Relaxed surfaces of ReAu11Bi6Sb12Te6 (P-3)

Miller indices refer to the conventional cell with roughly a = 9.7 Å, c = 11.7 Å. A slab's termination, or an adsorbate's site, needn't be the most stable one. Unless it was free, the lattice is the bulk crystal's, which may come from another functional.

A (10-11) slab with CO2H added as an adsorbate (22 Au, 12 Bi, 1 C, 1 H, 2 O, 2 Re, 24 Sb and 12 Te atoms), relaxed in r2SCAN with the first 48 atoms held:
76
Lattice="9.7258 0 0 4.8629 14.3474 0 0 0 26.5731" pbc="T T F"
Bi 10.006 5.992 5.828
Bi 5.121 1.218 5.92
Bi 5.165 10.679 5.897
Sb 11.374 9.354 6.142
Sb 6.556 14.185 6.09
Te 6.456 4.656 6.153
Au 2.776 2.241 7.03
Au 2.679 6.989 7.045
Au 12.494 11.702 7.048
Au 7.476 2.285 7.121
Au 7.684 6.965 7.13
Au 7.488 11.803 7.1
Te 13.687 14.222 7.392
Bi 10.002 3.525 7.592
Sb 8.848 9.385 7.603
Bi 9.98 13.044 7.636
Bi 5.127 8.231 7.651
Sb 3.98 4.611 7.812
Te 2.456 0.861 9.522
Te 10.953 6.806 9.52
Sb 12.164 10.447 9.535
Sb 6.102 11.597 9.547
Sb 6.066 2.191 9.616
Sb 7.154 5.618 9.622
Au 9.726 9.321 10.324
Re 4.863 4.458 10.382
Au 9.726 4.458 10.382
Au 4.82 9.224 10.375
Au 4.863 13.942 10.441
Au 9.769 14.039 10.39
Sb 2.572 3.298 11.142
Sb 3.66 6.725 11.149
Te 8.498 2.109 11.244
Te 7.27 8.055 11.242
Sb 8.487 11.666 11.217
Sb 12.15 12.816 11.229
Sb 5.952 4.521 12.829
Bi 4.863 0.969 12.912
Bi 9.726 5.7 12.95
Bi 4.863 10.6 12.865
Te 10.954 9.303 12.963
Sb 6.062 14.076 12.966
Au 2.424 2.129 13.75
Au 7.259 2.172 13.81
Au 2.431 6.93 13.792
Au 7.294 6.93 13.792
Au 7.33 11.688 13.773
Au 12.165 11.732 13.833
Te 3.593 4.572 14.534
Sb 13.396 14.113 14.542
Bi 4.907 8.132 14.627
Bi 9.704 3.191 14.746
Sb 8.569 9.284 14.74
Bi 9.716 12.832 14.707
Sb 2.662 1.27 16.495
Sb 11.24 7.3 16.485
Sb 6.357 2.473 16.557
Te 6.282 11.905 16.568
Te 7.596 5.93 16.704
Sb 12.243 10.783 16.675
Au 0.186 0.08 17.037
Re 9.927 9.581 17.04
Au 5.13 0.112 17.142
Au 5.05 9.576 17.142
Au 5.085 4.817 17.236
Au 10.197 4.856 17.175
Sb 8.972 11.916 17.789
Sb 8.954 2.483 17.906
Sb 2.76 3.671 18.108
Te 3.942 7.25 18.058
Sb 7.663 8.496 18.056
Te 12.346 13.293 18.095
C 10.201 8.917 18.989
O 9.413 8.142 19.604
O 11.27 9.326 19.701
H 11.201 8.914 20.58

A (10-11) slab with CO2H added as an adsorbate (22 Au, 12 Bi, 1 C, 1 H, 2 O, 2 Re, 24 Sb and 12 Te atoms), relaxed in r2SCAN with the first 48 atoms held:
76
Lattice="9.7258 0 0 4.8629 14.3474 0 0 0 26.5731" pbc="T T F"
Bi 10.006 5.992 5.828
Bi 5.121 1.218 5.92
Bi 5.165 10.679 5.897
Sb 11.374 9.354 6.142
Sb 6.556 14.185 6.09
Te 6.456 4.656 6.153
Au 2.776 2.241 7.03
Au 2.679 6.989 7.045
Au 12.494 11.702 7.048
Au 7.476 2.285 7.121
Au 7.684 6.965 7.13
Au 7.488 11.803 7.1
Te 13.687 14.222 7.392
Bi 10.002 3.525 7.592
Sb 8.848 9.385 7.603
Bi 9.98 13.044 7.636
Bi 5.127 8.231 7.651
Sb 3.98 4.611 7.812
Te 2.456 0.861 9.522
Te 10.953 6.806 9.52
Sb 12.164 10.447 9.535
Sb 6.102 11.597 9.547
Sb 6.066 2.191 9.616
Sb 7.154 5.618 9.622
Au 9.726 9.321 10.324
Re 4.863 4.458 10.382
Au 9.726 4.458 10.382
Au 4.82 9.224 10.375
Au 4.863 13.942 10.441
Au 9.769 14.039 10.39
Sb 2.572 3.298 11.142
Sb 3.66 6.725 11.149
Te 8.498 2.109 11.244
Te 7.27 8.055 11.242
Sb 8.487 11.666 11.217
Sb 12.15 12.816 11.229
Sb 5.952 4.521 12.829
Bi 4.863 0.969 12.912
Bi 9.726 5.7 12.95
Bi 4.863 10.6 12.865
Te 10.954 9.303 12.963
Sb 6.062 14.076 12.966
Au 2.424 2.129 13.75
Au 7.259 2.172 13.81
Au 2.431 6.93 13.792
Au 7.294 6.93 13.792
Au 7.33 11.688 13.773
Au 12.165 11.732 13.833
Te 3.594 4.57 14.539
Sb 13.394 14.116 14.539
Bi 4.91 8.133 14.631
Bi 9.704 3.19 14.745
Sb 8.58 9.285 14.749
Bi 9.71 12.839 14.704
Sb 2.65 1.254 16.499
Sb 11.226 7.272 16.496
Sb 6.343 2.446 16.561
Te 6.256 11.883 16.561
Te 7.586 5.871 16.703
Sb 12.211 10.785 16.65
Au 0.175 0.061 17.035
Au 4.982 9.565 17.147
Re 9.913 9.556 17.075
Au 5.11 0.087 17.155
Au 5.064 4.789 17.248
Au 10.186 4.825 17.186
Sb 8.939 11.893 17.795
Sb 8.94 2.454 17.918
Sb 7.632 8.447 18.012
Sb 2.744 3.643 18.125
Te 3.909 7.225 18.074
Te 12.328 13.277 18.106
C 10.065 8.822 19.01
H 11.676 9.708 19.393
O 9.203 8.048 19.542
O 11.052 9.133 19.859

A (10-11) slab with CO2H added as an adsorbate (22 Au, 12 Bi, 1 C, 1 H, 2 O, 2 Re, 24 Sb and 12 Te atoms), relaxed in r2SCAN with the first 48 atoms held:
76
Lattice="9.7258 0 0 4.8629 14.3474 0 0 0 26.5731" pbc="T T F"
Bi 10.006 5.992 5.828
Bi 5.121 1.218 5.92
Bi 5.165 10.679 5.897
Sb 11.374 9.354 6.142
Sb 6.556 14.185 6.09
Te 6.456 4.656 6.153
Au 2.776 2.241 7.03
Au 2.679 6.989 7.045
Au 12.494 11.702 7.048
Au 7.476 2.285 7.121
Au 7.684 6.965 7.13
Au 7.488 11.803 7.1
Te 13.687 14.222 7.392
Bi 10.002 3.525 7.592
Sb 8.848 9.385 7.603
Bi 9.98 13.044 7.636
Bi 5.127 8.231 7.651
Sb 3.98 4.611 7.812
Te 2.456 0.861 9.522
Te 10.953 6.806 9.52
Sb 12.164 10.447 9.535
Sb 6.102 11.597 9.547
Sb 6.066 2.191 9.616
Sb 7.154 5.618 9.622
Au 9.726 9.321 10.324
Re 4.863 4.458 10.382
Au 9.726 4.458 10.382
Au 4.82 9.224 10.375
Au 4.863 13.942 10.441
Au 9.769 14.039 10.39
Sb 2.572 3.298 11.142
Sb 3.66 6.725 11.149
Te 8.498 2.109 11.244
Te 7.27 8.055 11.242
Sb 8.487 11.666 11.217
Sb 12.15 12.816 11.229
Sb 5.952 4.521 12.829
Bi 4.863 0.969 12.912
Bi 9.726 5.7 12.95
Bi 4.863 10.6 12.865
Te 10.954 9.303 12.963
Sb 6.062 14.076 12.966
Au 2.424 2.129 13.75
Au 7.259 2.172 13.81
Au 2.431 6.93 13.792
Au 7.294 6.93 13.792
Au 7.33 11.688 13.773
Au 12.165 11.732 13.833
Te 3.594 4.557 14.528
Sb 13.399 14.135 14.545
Bi 4.889 8.128 14.574
Bi 9.704 3.189 14.731
Bi 9.706 12.869 14.702
Sb 8.674 9.384 14.838
Sb 12.21 10.715 16.441
Sb 2.641 1.252 16.513
Te 7.508 5.937 16.546
Sb 11.222 7.227 16.515
Sb 6.311 2.432 16.559
Te 6.232 11.903 16.574
Au 0.176 0.079 17.056
Au 5.001 9.533 17.111
Au 5.088 0.057 17.17
Au 5.027 4.792 17.198
Au 10.127 4.812 17.153
Re 9.905 9.515 17.348
Sb 8.892 2.461 17.926
Sb 7.462 8.482 17.916
Sb 8.868 11.883 17.852
Te 12.337 13.136 18.034
Sb 2.711 3.654 18.125
Te 3.871 7.2 18.1
C 10.887 9.66 19.098
O 10.227 8.657 19.426
H 12.055 11.07 19.51
O 11.698 10.253 19.93

A (10-11) slab with CO2H added as an adsorbate (22 Au, 12 Bi, 1 C, 1 H, 2 O, 2 Re, 24 Sb and 12 Te atoms), relaxed in r2SCAN with the first 48 atoms held:
76
Lattice="9.7258 0 0 4.8629 14.3474 0 0 0 26.5731" pbc="T T F"
Bi 10.006 5.992 5.828
Bi 5.121 1.218 5.92
Bi 5.165 10.679 5.897
Sb 11.374 9.354 6.142
Sb 6.556 14.185 6.09
Te 6.456 4.656 6.153
Au 2.776 2.241 7.03
Au 2.679 6.989 7.045
Au 12.494 11.702 7.048
Au 7.476 2.285 7.121
Au 7.684 6.965 7.13
Au 7.488 11.803 7.1
Te 13.687 14.222 7.392
Bi 10.002 3.525 7.592
Sb 8.848 9.385 7.603
Bi 9.98 13.044 7.636
Bi 5.127 8.231 7.651
Sb 3.98 4.611 7.812
Te 2.456 0.861 9.522
Te 10.953 6.806 9.52
Sb 12.164 10.447 9.535
Sb 6.102 11.597 9.547
Sb 6.066 2.191 9.616
Sb 7.154 5.618 9.622
Au 9.726 9.321 10.324
Re 4.863 4.458 10.382
Au 9.726 4.458 10.382
Au 4.82 9.224 10.375
Au 4.863 13.942 10.441
Au 9.769 14.039 10.39
Sb 2.572 3.298 11.142
Sb 3.66 6.725 11.149
Te 8.498 2.109 11.244
Te 7.27 8.055 11.242
Sb 8.487 11.666 11.217
Sb 12.15 12.816 11.229
Sb 5.952 4.521 12.829
Bi 4.863 0.969 12.912
Bi 9.726 5.7 12.95
Bi 4.863 10.6 12.865
Te 10.954 9.303 12.963
Sb 6.062 14.076 12.966
Au 2.424 2.129 13.75
Au 7.259 2.172 13.81
Au 2.431 6.93 13.792
Au 7.294 6.93 13.792
Au 7.33 11.688 13.773
Au 12.165 11.732 13.833
Te 3.607 4.557 14.541
Sb 13.391 14.127 14.538
Bi 4.903 8.128 14.642
Bi 9.703 3.205 14.739
Bi 9.701 12.855 14.682
Sb 8.648 9.313 14.762
Sb 2.596 1.215 16.512
Sb 11.139 7.166 16.472
Sb 6.29 2.408 16.574
Sb 12.116 10.725 16.562
Te 6.163 11.842 16.568
Te 7.496 5.772 16.869
Au 0.12 0.027 17.057
Re 9.792 9.464 17.127
Au 5.063 0.049 17.179
Au 10.098 4.722 17.228
Au 4.895 9.506 17.231
Au 4.964 4.73 17.322
Sb 8.877 11.843 17.708
Sb 7.556 8.451 17.938
Sb 8.841 2.375 17.991
Te 3.756 7.178 18.124
Te 12.284 13.162 18.086
Sb 2.661 3.563 18.174
O 10.451 8.99 19.117
O 8.591 7.945 19.885
C 9.768 8.387 19.988
H 10.261 8.229 20.956

A (10-11) slab (22 Au, 12 Bi, 2 Re, 24 Sb and 12 Te atoms), relaxed in r2SCAN with the first 48 atoms held:
72
Lattice="9.7258 0 0 4.8629 14.3474 0 0 0 26.5731" pbc="T T F"
Bi 10.006 5.992 5.828
Bi 5.121 1.218 5.92
Bi 5.165 10.679 5.897
Sb 11.374 9.354 6.142
Sb 6.556 14.185 6.09
Te 6.456 4.656 6.153
Au 2.776 2.241 7.03
Au 2.679 6.989 7.045
Au 12.494 11.702 7.048
Au 7.476 2.285 7.121
Au 7.684 6.965 7.13
Au 7.488 11.803 7.1
Te 13.687 14.222 7.392
Bi 10.002 3.525 7.592
Sb 8.848 9.385 7.603
Bi 9.98 13.044 7.636
Bi 5.127 8.231 7.651
Sb 3.98 4.611 7.812
Te 2.456 0.861 9.522
Te 10.953 6.806 9.52
Sb 12.164 10.447 9.535
Sb 6.102 11.597 9.547
Sb 6.066 2.191 9.616
Sb 7.154 5.618 9.622
Au 9.726 9.321 10.324
Re 4.863 4.458 10.382
Au 9.726 4.458 10.382
Au 4.82 9.224 10.375
Au 4.863 13.942 10.441
Au 9.769 14.039 10.39
Sb 2.572 3.298 11.142
Sb 3.66 6.725 11.149
Te 8.498 2.109 11.244
Te 7.27 8.055 11.242
Sb 8.487 11.666 11.217
Sb 12.15 12.816 11.229
Sb 5.952 4.521 12.829
Bi 4.863 0.969 12.912
Bi 9.726 5.7 12.95
Bi 4.863 10.6 12.865
Te 10.954 9.303 12.963
Sb 6.062 14.076 12.966
Au 2.424 2.129 13.75
Au 7.259 2.172 13.81
Au 2.431 6.93 13.792
Au 7.294 6.93 13.792
Au 7.33 11.688 13.773
Au 12.165 11.732 13.833
Te 3.589 4.58 14.534
Sb 13.398 14.109 14.547
Bi 4.888 8.141 14.627
Bi 9.703 3.191 14.732
Sb 8.6 9.345 14.704
Bi 9.722 12.829 14.716
Sb 2.658 1.275 16.5
Sb 6.354 2.472 16.555
Te 7.563 5.969 16.579
Sb 11.197 7.314 16.562
Te 6.275 11.94 16.61
Sb 12.275 10.756 16.703
Re 9.869 9.592 16.905
Au 0.181 0.094 17.057
Au 10.163 4.847 17.142
Au 5.123 0.109 17.153
Au 5.069 4.826 17.192
Au 5.119 9.558 17.209
Sb 8.967 11.903 17.788
Sb 8.936 2.493 17.924
Sb 7.744 8.546 17.967
Sb 2.746 3.684 18.1
Te 3.938 7.252 18.085
Te 12.342 13.27 18.102

A (10-11) slab (22 Au, 12 Bi, 2 Re, 24 Sb and 12 Te atoms), relaxed in HSE06+D4 with the first 48 atoms held:
72
Lattice="9.7258 0 0 4.8629 14.3474 0 0 0 26.5731" pbc="T T F"
Bi 10.006 5.992 5.828
Bi 5.121 1.218 5.92
Bi 5.165 10.679 5.897
Sb 11.374 9.354 6.142
Sb 6.556 14.185 6.09
Te 6.456 4.656 6.153
Au 2.776 2.241 7.03
Au 2.679 6.989 7.045
Au 12.494 11.702 7.048
Au 7.476 2.285 7.121
Au 7.684 6.965 7.13
Au 7.488 11.803 7.1
Te 13.687 14.222 7.392
Bi 10.002 3.525 7.592
Sb 8.848 9.385 7.603
Bi 9.98 13.044 7.636
Bi 5.127 8.231 7.651
Sb 3.98 4.611 7.812
Te 2.456 0.861 9.522
Te 10.953 6.806 9.52
Sb 12.164 10.447 9.535
Sb 6.102 11.597 9.547
Sb 6.066 2.191 9.616
Sb 7.154 5.618 9.622
Au 9.726 9.321 10.324
Re 4.863 4.458 10.382
Au 9.726 4.458 10.382
Au 4.82 9.224 10.375
Au 4.863 13.942 10.441
Au 9.769 14.039 10.39
Sb 2.572 3.298 11.142
Sb 3.66 6.725 11.149
Te 8.498 2.109 11.244
Te 7.27 8.055 11.242
Sb 8.487 11.666 11.217
Sb 12.15 12.816 11.229
Sb 5.952 4.521 12.829
Bi 4.863 0.969 12.912
Bi 9.726 5.7 12.95
Bi 4.863 10.6 12.865
Te 10.954 9.303 12.963
Sb 6.062 14.076 12.966
Au 2.424 2.129 13.75
Au 7.259 2.172 13.81
Au 2.431 6.93 13.792
Au 7.294 6.93 13.792
Au 7.33 11.688 13.773
Au 12.165 11.732 13.833
Te 3.586 4.575 14.464
Sb 13.384 14.114 14.48
Bi 9.713 3.146 14.636
Bi 4.881 8.11 14.55
Sb 8.617 9.358 14.612
Bi 9.735 12.81 14.631
Sb 2.739 1.329 16.405
Sb 6.427 2.546 16.441
Te 7.642 6.046 16.439
Sb 11.257 7.42 16.422
Te 6.354 11.967 16.423
Sb 12.328 10.822 16.61
Re 9.936 9.671 16.755
Au 0.274 0.091 16.861
Au 10.224 4.975 16.936
Au 5.208 0.186 16.975
Au 5.147 4.91 17.001
Au 5.155 9.641 17.053
Sb 9.044 11.971 17.628
Sb 9.098 2.542 17.661
Sb 7.836 8.649 17.818
Sb 2.787 3.813 17.889
Te 4.026 7.32 17.864
Te 12.359 13.336 17.948
